Relaxed crystal structures

K2ReI6 (P21/c), relaxed in PBE:
{"group": "P2_1/c", "cell": {"a": 8.052, "b": 8.37, "c": 13.899, "beta": 125.23}, "sites": [["K", "4e", 0.2706, 0.0742, 0.7498], ["Re", "2a", 0, 0, 0], ["I", "4e", 0.1631, 0.0044, 0.2364], ["I", "4e", 0.2171, 0.7263, 0.0329], ["I", "4e", 0.3176, 0.1844, 0.0399]]}

KVI3 (P63/mmc), relaxed in PBE:
{"group": "P6_3/mmc", "cell": {"a": 8.107, "c": 6.701}, "sites": [["K", "2d", "1/3", "2/3", 0.75], ["V", "2a", 0, 0, 0], ["I", "6h", 0.1628, 0.3256, 0.25]]}

KCrI3 (Pnma), relaxed in PBE:
{"group": "Pnma", "cell": {"a": 10.176, "b": 4.447, "c": 16.206}, "sites": [["K", "4c", 0.4475, 0.25, 0.8282], ["Cr", "4c", 0.1606, 0.25, 0.0496], ["I", "4c", 0.2669, 0.25, 0.2051], ["I", "4c", 0.1735, 0.25, 0.4947], ["I", "4c", 0.0261, 0.25, 0.9018]]}

K2MnI6 (P21/c), relaxed in PBE:
{"group": "P2_1/c", "cell": {"a": 7.986, "b": 8.09, "c": 13.832, "beta": 124.93}, "sites": [["K", "4e", 0.2693, 0.0622, 0.752], ["Mn", "2a", 0, 0, 0], ["I", "4e", 0.1708, -0.0037, 0.2347], ["I", "4e", 0.2182, 0.7261, 0.0255], ["I", "4e", 0.3081, 0.195, 0.0358]]}

KMnI4 (Fdd2), relaxed in PBE:
{"group": "Fdd2", "cell": {"a": 26.311, "b": 10.842, "c": 9.225}, "sites": [["K", "8a", 0, 0, 0.5], ["Mn", "8a", 0, 0, 0.0059], ["I", "16b", 0.0754, 0.0202, 0.184], ["I", "16b", 0.0285, 0.17, 0.8245]]}

KMnI4 (R-3), relaxed in PBE:
{"group": "R-3", "cell": {"a": 16.447, "c": 9.867}, "sites": [["K", "9d", 0.5, 0, 0.5], ["Mn", "9e", 0.5, 0, 0], ["I", "18f", 0.7209, 0.7562, 0.5303], ["I", "18f", 0.8223, 0.8843, 0.1954]]}

KMnI3 (Pnma), relaxed in PBE:
{"group": "Pnma", "cell": {"a": 10.3, "b": 4.39, "c": 16.468}, "sites": [["K", "4c", 0.4468, 0.25, 0.8246], ["Mn", "4c", 0.1623, 0.25, 0.0526], ["I", "4c", 0.2731, 0.25, 0.2075], ["I", "4c", 0.1735, 0.25, 0.4928], ["I", "4c", 0.0204, 0.25, 0.9001]]}

KCrI3 (Pnma), relaxed in PBE:
{"group": "Pnma", "cell": {"a": 8.067, "b": 11.328, "c": 7.876}, "sites": [["K", "4c", 0.0664, 0.25, 0.9792], ["Cr", "4b", 0, 0, 0.5], ["I", "4c", 0.4969, 0.25, 0.0728], ["I", "8d", 0.2953, 0.0357, 0.7049]]}

K2OsI6 (P21/c), relaxed in PBE:
{"group": "P2_1/c", "cell": {"a": 7.952, "b": 8.124, "c": 13.832, "beta": 124.5}, "sites": [["K", "4e", 0.2728, 0.0652, 0.7515], ["Os", "2a", 0, 0, 0], ["I", "4e", 0.168, -0.0014, 0.2341], ["I", "4e", 0.2158, 0.7247, 0.0259], ["I", "4e", 0.3115, 0.1913, 0.0353]]}

KCrI4 (R-3), relaxed in PBE:
{"group": "R-3", "cell": {"a": 15.823, "c": 9.911}, "sites": [["K", "9d", 0.5, 0, 0.5], ["Cr", "9e", 0.5, 0, 0], ["I", "18f", 0.7353, 0.7589, 0.5444], ["I", "18f", 0.8247, 0.8895, 0.1809]]}

KNiI4 (P-1), relaxed in PBE:
{"group": "P-1", "cell": {"a": 9.47, "b": 9.661, "c": 9.672, "alpha": 102.92, "beta": 108.65, "gamma": 116.39}, "sites": [["K", "1a", 0, 0, 0], ["K", "1e", 0.5, 0.5, 0], ["K", "1f", 0.5, 0, 0.5], ["Ni", "1b", 0, 0, 0.5], ["Ni", "1d", 0.5, 0, 0], ["Ni", "1h", 0.5, 0.5, 0.5], ["I", "2i", 0.0041, 0.2029, 0.7319], ["I", "2i", 0.1716, 0.9162, 0.7031], ["I", "2i", 0.2216, 0.4529, 0.293], ["I", "2i", 0.2776, 0.7517, 0.0314], ["I", "2i", 0.344, 0.2634, 0.5837], ["I", "2i", 0.4806, 0.216, 0.2034]]}

KTiI3 (Cmcm), relaxed in PBE:
{"group": "Cmcm", "cell": {"a": 8.201, "b": 14.385, "c": 6.603}, "sites": [["K", "4c", 0, 0.3141, 0.25], ["Ti", "4a", 0, 0, 0], ["I", "4c", 0, 0.8339, 0.25], ["I", "8g", 0.2498, 0.0819, 0.25]]}
